Relaxed crystal structures

Fe2Cr3O12 (R-3), relaxed in r2SCAN+U:
{"group": "R-3", "cell": {"a": 8.744, "c": 23.192}, "sites": [["Fe", "6c", 0, 0, 0.1454], ["Fe", "6c", 0, 0, 0.3589], ["Cr", "18f", 0.2831, -0.0017, 0.2493], ["O", "18f", 0.1378, -0.0714, 0.1969], ["O", "18f", 0.2158, 0.1384, 0.0987], ["O", "18f", 0.1885, 0.0067, 0.3091], ["O", "18f", -0.0194, -0.1909, 0.4094]]}

FeGa3O6 (P21/m), relaxed in r2SCAN+U:
{"group": "P2_1/m", "cell": {"a": 12.351, "b": 3.059, "c": 5.833, "beta": 103.61}, "sites": [["Fe", "2e", 0.9069, 0.25, 0.3094], ["Ga", "2e", 0.8366, 0.75, 0.7878], ["Ga", "2e", 0.4098, 0.75, 0.3161], ["Ga", "2e", 0.3437, 0.25, 0.7982], ["O", "2e", 0.9106, 0.75, 0.1006], ["O", "2e", 0.9221, 0.75, 0.5657], ["O", "2e", 0.7417, 0.25, 0.2514], ["O", "2e", 0.4153, 0.25, 0.112], ["O", "2e", 0.4243, 0.25, 0.5642], ["O", "2e", 0.2488, 0.75, 0.2598]]}

FeGaO3 (P21/m), relaxed in r2SCAN+U:
{"group": "P2_1/m", "cell": {"a": 12.422, "b": 3.062, "c": 5.87, "beta": 103.9}, "sites": [["Fe", "2e", 0.9077, 0.25, 0.3131], ["Fe", "2e", 0.8361, 0.75, 0.7888], ["Ga", "2e", 0.4116, 0.75, 0.314], ["Ga", "2e", 0.3434, 0.25, 0.7961], ["O", "2e", 0.91, 0.75, 0.106], ["O", "2e", 0.9234, 0.75, 0.5662], ["O", "2e", 0.7418, 0.25, 0.2544], ["O", "2e", 0.4153, 0.25, 0.1099], ["O", "2e", 0.4247, 0.25, 0.5644], ["O", "2e", 0.2515, 0.75, 0.2596]]}

FeGa3O6 (P-1), relaxed in r2SCAN+U:
{"group": "P-1", "cell": {"a": 6.345, "b": 6.094, "c": 6.61, "alpha": 62.56, "beta": 95.74, "gamma": 76.09}, "sites": [["Fe", "2i", 0.1833, 0.5567, 0.7956], ["Ga", "2i", 0.1817, 0.0561, 0.7953], ["Ga", "2i", 0.3201, 0.0107, 0.3153], ["Ga", "2i", 0.3175, 0.5137, 0.3169], ["O", "2i", 0.3295, 0.8627, 0.1078], ["O", "2i", 0.3276, 0.3613, 0.1154], ["O", "2i", 0.3492, 0.6348, 0.5584], ["O", "2i", 0.3456, 0.1296, 0.5661], ["O", "2i", 0.9956, 0.1208, 0.2564], ["O", "2i", 0.994, 0.6255, 0.2571]]}

Fe2Mo3O12 (P21/c), relaxed in r2SCAN+U:
{"group": "P2_1/n", "cell": {"a": 9.195, "b": 9.392, "c": 12.833, "beta": 89.47}, "sites": [["Fe", "4e", 0.2478, 0.4691, 0.3822], ["Fe", "4e", 0.2514, 0.0328, 0.6208], ["Mo", "4e", 0.9728, 0.2506, 0.4918], ["Mo", "4e", 0.3957, 0.1218, 0.353], ["Mo", "4e", 0.3932, 0.3826, 0.6425], ["O", "4e", 0.4193, 0.6015, 0.3876], ["O", "4e", 0.1068, 0.6151, 0.4303], ["O", "4e", 0.2115, 0.5252, 0.2364], ["O", "4e", 0.0829, 0.3241, 0.3916], ["O", "4e", 0.2876, 0.425, 0.5329], ["O", "4e", 0.3739, 0.3076, 0.3373], ["O", "4e", 0.4196, 0.9182, 0.6678], ["O", "4e", 0.1645, 0.8544, 0.564], ["O", "4e", 0.1518, 0.9995, 0.755], ["O", "4e", 0.0812, 0.1426, 0.572], ["O", "4e", 0.347, 0.0738, 0.4812], ["O", "4e", 0.3506, 0.2058, 0.6774]]}

Fe2Mo3O12 (Ia-3d), relaxed in r2SCAN+U:
{"group": "Ia-3d", "cell": {"a": 12.769}, "sites": [["Fe", "16a", 0, 0, 0], ["Mo", "24d", 0.375, 0, 0.25], ["O", "96h", -0.0431, 0.0406, 0.1461]]}
